Relaxed structures: Pnma LaRhO3(001) on P-4m2 InGaP2(100) [zincblende (110)]

1 cell of LaRhO3(001) on 2 of InGaP2(100), with [100] along [001]; the film is strained by +1.1% and −0.2% in the plane and −0.5% along its normal. The learned potential PET-MAD placed the film on the substrate, for up to three pairs of terminations. DFT then relaxed up to 6 Å on each side of the interface, with the rest of the substrate held and the rest of the film rigid, and the same atoms of each slab alone.

The interface (12 Ga, 12 In, 16 La, 48 O, 24 P and 16 Rh atoms), relaxed in r2SCAN+rVV10:
128
Lattice="0 5.7092 0 -7.9693 0 0 0 0 57.6" pbc="T T F"
P -5.983 3.951 6.59
P -1.998 3.951 6.59
In -3.991 5.305 7.156
In -0.006 5.305 7.156
P -7.968 1.534 8.729
P -3.984 1.534 8.729
Ga -5.975 2.845 8.7
Ga -1.99 2.845 8.7
P -5.978 4.134 10.729
P -1.993 4.134 10.729
In -7.968 5.697 10.761
In -3.984 5.697 10.761
P -3.985 1.548 12.73
P 0 1.548 12.73
Ga -5.977 2.855 12.73
Ga -1.992 2.855 12.73
In -3.985 0 14.723
In 0 0 14.723
P -5.977 4.161 14.723
P -1.992 4.161 14.723
P -3.985 1.548 16.715
P 0 1.548 16.715
Ga -5.977 2.855 16.715
Ga -1.992 2.855 16.715
In -3.985 0 18.707
In 0 0 18.707
P -5.977 4.161 18.707
P -1.992 4.161 18.707
P -3.985 1.548 20.7
P 0 1.548 20.7
Ga -5.977 2.855 20.7
Ga -1.992 2.855 20.7
In -3.985 0 22.692
In 0 0 22.692
P -5.977 4.161 22.692
P -1.992 4.161 22.692
Ga -6.025 2.778 24.597
P -3.962 1.585 24.689
Ga -1.948 2.87 24.682
P -0.027 1.471 24.781
P -6.008 4.226 26.424
In -4.016 5.655 26.604
P -2.003 4.183 26.689
In -7.966 5.682 26.939
Ga -2.031 2.601 28.438
Ga -5.714 3.017 28.351
P -4.055 1.387 28.683
P -7.778 1.798 28.696
O -4.834 4.042 29.689
O -0.055 4.365 29.924
O -2.214 2.818 30.35
Rh -4.261 2.461 30.834
Rh -0.169 2.571 30.875
La -2.188 5.133 30.933
La -6.303 5.562 30.866
O -6.19 2.272 31.457
O -3.744 0.822 32.005
O -0.627 0.82 31.981
O -3.837 3.712 32.515
O -0.643 3.7 32.6
O -6.214 5.229 33.163
La -2.24 2.218 33.556
Rh -4.209 5.377 33.65
Rh -0.25 5.382 33.666
La -6.216 2.855 33.756
O -2.23 5.522 34.18
O -7.818 1.396 34.726
O -4.605 1.394 34.719
O -7.809 4.244 35.332
O -4.612 4.254 35.341
O -2.237 2.647 35.882
La -6.218 0.025 36.309
Rh -4.232 2.527 36.4
Rh -0.245 2.527 36.399
La -2.244 5.032 36.486
O -6.223 2.415 36.92
O -3.86 0.792 37.453
O -0.655 0.807 37.465
O -3.853 3.653 38.088
O -0.648 3.661 38.081
O -6.223 5.274 38.622
La -2.242 2.177 39.056
Rh -4.231 5.383 39.142
Rh -0.247 5.38 39.142
La -6.217 2.881 39.229
O -2.237 5.503 39.661
O -7.805 1.39 40.212
O -4.607 1.404 40.199
O -7.809 4.244 40.819
O -4.612 4.254 40.829
O -2.237 2.647 41.369
La -6.218 0.025 41.796
Rh -4.232 2.527 41.888
Rh -0.245 2.527 41.887
La -2.244 5.032 41.974
O -6.223 2.415 42.408
O -3.86 0.792 42.94
O -0.655 0.807 42.952
O -3.853 3.653 43.575
O -0.648 3.661 43.568
O -6.223 5.274 44.109
La -2.242 2.177 44.543
Rh -4.231 5.383 44.63
Rh -0.247 5.38 44.629
La -6.217 2.881 44.716
O -2.237 5.503 45.148
O -7.805 1.39 45.699
O -4.607 1.404 45.686
O -7.806 4.25 46.3
O -4.632 4.25 46.304
O -2.226 2.641 46.842
La -6.218 5.689 47.324
Rh -4.22 2.542 47.388
Rh -0.235 2.543 47.386
La -2.231 4.982 47.473
O -6.213 2.377 47.919
O -3.878 0.778 48.285
O -0.611 0.797 48.298
O -3.837 3.693 49.063
O -0.612 3.697 49.061
O -6.212 5.176 49.804
Rh -4.194 5.562 49.997
Rh -0.248 5.564 49.992
La -2.217 2.241 50.21
La -6.2 2.697 50.217
O -2.225 5.533 50.472
O -4.367 1.548 51.011
O -0.069 1.552 51.005

The strained slab of Pnma LaRhO3(001) alone (16 La, 48 O and 16 Rh atoms), relaxed in r2SCAN+rVV10:
80
Lattice="0 5.7092 0 -7.9693 0 0 0 0 34.56" pbc="T T F"
O -4.454 4.495 6.791
O -0.171 4.476 6.775
O -2.292 2.714 7.316
La -2.306 5.178 7.583
La -6.296 5.603 7.588
Rh -4.264 2.788 7.827
Rh -0.329 2.774 7.803
O -6.271 2.379 7.985
O -3.902 0.919 8.77
O -0.654 0.887 8.76
O -0.539 3.648 9.539
O -3.807 3.735 9.479
O -6.226 5.26 9.894
La -2.237 2.17 10.334
Rh -4.236 5.439 10.423
Rh -0.253 5.424 10.419
La -6.225 2.851 10.474
O -2.242 5.533 10.954
O -7.805 1.407 11.503
O -4.637 1.422 11.503
O -7.811 4.267 12.103
O -4.613 4.277 12.112
O -2.239 2.671 12.652
La -6.22 0.048 13.08
Rh -4.234 2.551 13.171
Rh -0.247 2.551 13.17
La -2.245 5.056 13.257
O -6.225 2.439 13.691
O -3.862 0.816 14.223
O -0.656 0.831 14.235
O -3.855 3.676 14.858
O -0.65 3.684 14.852
O -6.225 5.298 15.393
La -2.244 2.201 15.827
Rh -4.233 5.407 15.913
Rh -0.249 5.404 15.912
La -6.219 2.905 15.999
O -2.239 5.526 16.432
O -7.807 1.413 16.982
O -4.609 1.428 16.97
O -7.811 4.267 17.59
O -4.613 4.277 17.599
O -2.239 2.671 18.14
La -6.22 0.048 18.567
Rh -4.234 2.551 18.658
Rh -0.247 2.551 18.657
La -2.245 5.056 18.744
O -6.225 2.439 19.178
O -3.862 0.816 19.71
O -0.656 0.831 19.722
O -3.855 3.676 20.346
O -0.65 3.684 20.339
O -6.225 5.298 20.88
La -2.244 2.201 21.314
Rh -4.233 5.407 21.4
Rh -0.249 5.404 21.4
La -6.219 2.905 21.486
O -2.239 5.526 21.919
O -7.807 1.413 22.47
O -4.609 1.428 22.457
O -7.807 4.274 23.071
O -4.633 4.273 23.075
O -2.228 2.665 23.613
La -6.22 0.003 24.095
Rh -4.222 2.565 24.159
Rh -0.236 2.567 24.157
La -2.232 5.006 24.244
O -6.215 2.4 24.69
O -3.88 0.802 25.056
O -0.613 0.82 25.069
O -3.838 3.717 25.834
O -0.613 3.721 25.832
O -6.214 5.2 26.575
Rh -4.196 5.586 26.768
Rh -0.25 5.588 26.763
La -2.219 2.265 26.981
La -6.202 2.721 26.988
O -2.226 5.557 27.243
O -4.369 1.572 27.781
O -0.07 1.576 27.775

The interface (12 Ga, 12 In, 16 La, 48 O, 24 P and 16 Rh atoms), relaxed in r2SCAN+rVV10:
128
Lattice="0 5.7092 0 -7.9693 0 0 0 0 57.6" pbc="T T F"
P -3.989 1.449 6.516
P -0.005 1.449 6.516
Ga -5.981 2.497 7.21
Ga -1.996 2.497 7.21
In -7.968 0.016 8.653
In -3.983 0.016 8.653
P -5.977 4.179 8.828
P -1.992 4.179 8.828
P -7.968 1.523 10.737
P -3.983 1.523 10.737
Ga -5.975 2.837 10.801
Ga -1.99 2.837 10.801
In -3.985 0 12.76
In 0 0 12.76
P -5.977 4.161 12.76
P -1.992 4.161 12.76
P -3.985 1.548 14.752
P 0 1.548 14.752
Ga -5.977 2.855 14.752
Ga -1.992 2.855 14.752
In -3.985 0 16.744
In 0 0 16.744
P -5.977 4.161 16.744
P -1.992 4.161 16.744
P -3.985 1.548 18.737
P 0 1.548 18.737
Ga -5.977 2.855 18.737
Ga -1.992 2.855 18.737
In -3.985 0 20.729
In 0 0 20.729
P -5.977 4.161 20.729
P -1.992 4.161 20.729
P -3.985 1.548 22.721
P 0 1.548 22.721
Ga -5.977 2.855 22.721
Ga -1.992 2.855 22.721
In 0 0.039 24.736
P -6.009 4.154 24.727
P -1.962 4.155 24.727
In -3.985 5.643 24.666
P -3.985 1.548 26.58
Ga -5.935 2.811 26.714
Ga -2.036 2.812 26.713
P -0.001 1.578 26.782
In -0.002 5.338 28.365
In -3.986 0.172 28.641
P -5.843 4.091 28.695
P -2.129 4.09 28.695
O -5.574 1.104 29.96
O -2.398 1.103 29.96
O -0.002 5.535 30.551
La -0.001 2.193 30.704
La -3.986 2.519 31.048
Rh -5.964 5.108 30.965
Rh -2.009 5.107 30.965
O -3.986 4.889 31.523
O -6.428 3.324 32.025
O -1.545 3.323 32.025
O -6.268 0.441 32.723
O -1.707 0.44 32.725
O -3.986 2.107 33.288
La -0.002 4.747 33.626
Rh -6.007 2.191 33.726
Rh -1.965 2.192 33.726
La -3.987 5.404 33.86
O -0.001 2.326 34.25
O -5.611 3.915 34.807
O -2.362 3.917 34.804
O -5.579 1.083 35.406
O -2.382 1.093 35.415
O -0.007 5.196 35.955
La -3.988 2.573 36.383
Rh -5.985 5.076 36.473
Rh -2.002 5.076 36.474
La -0.014 1.872 36.56
O -3.994 4.964 36.994
O -1.63 3.341 37.526
O -6.394 3.356 37.538
O -6.388 0.5 38.154
O -1.623 0.492 38.161
O -3.994 2.114 38.695
La -0.012 4.726 39.13
Rh -5.987 2.22 39.215
Rh -2.001 2.223 39.216
La -3.987 5.43 39.302
O -0.007 2.342 39.735
O -5.575 3.938 40.285
O -2.378 3.953 40.273
O -5.579 1.083 40.893
O -2.382 1.093 40.902
O -0.007 5.196 41.442
La -3.988 2.573 41.87
La -0.014 1.872 42.047
Rh -5.985 5.076 41.96
Rh -2.002 5.076 41.961
O -3.994 4.964 42.481
O -1.63 3.341 43.013
O -6.394 3.356 43.025
O -6.388 0.5 43.642
O -1.623 0.492 43.648
O -3.994 2.114 44.182
La -0.012 4.726 44.617
Rh -5.987 2.22 44.702
Rh -2.001 2.223 44.703
La -3.987 5.43 44.789
O -0.007 2.342 45.222
O -5.575 3.938 45.772
O -2.378 3.953 45.76
O -5.576 1.09 46.374
O -2.402 1.089 46.378
O -7.966 5.19 46.916
La -3.989 2.528 47.397
La -0.001 1.822 47.547
Rh -5.974 5.092 47.46
Rh -1.99 5.091 47.461
O -3.983 4.926 47.992
O -6.35 3.345 48.371
O -1.648 3.327 48.358
O -6.351 0.537 49.134
O -1.607 0.533 49.137
O -3.982 2.016 49.877
Rh -5.988 2.404 50.065
Rh -1.964 2.402 50.071
La -7.957 4.79 50.284
La -3.97 5.246 50.291
O -7.964 2.373 50.545
O -5.808 4.101 51.078
O -2.137 4.097 51.084
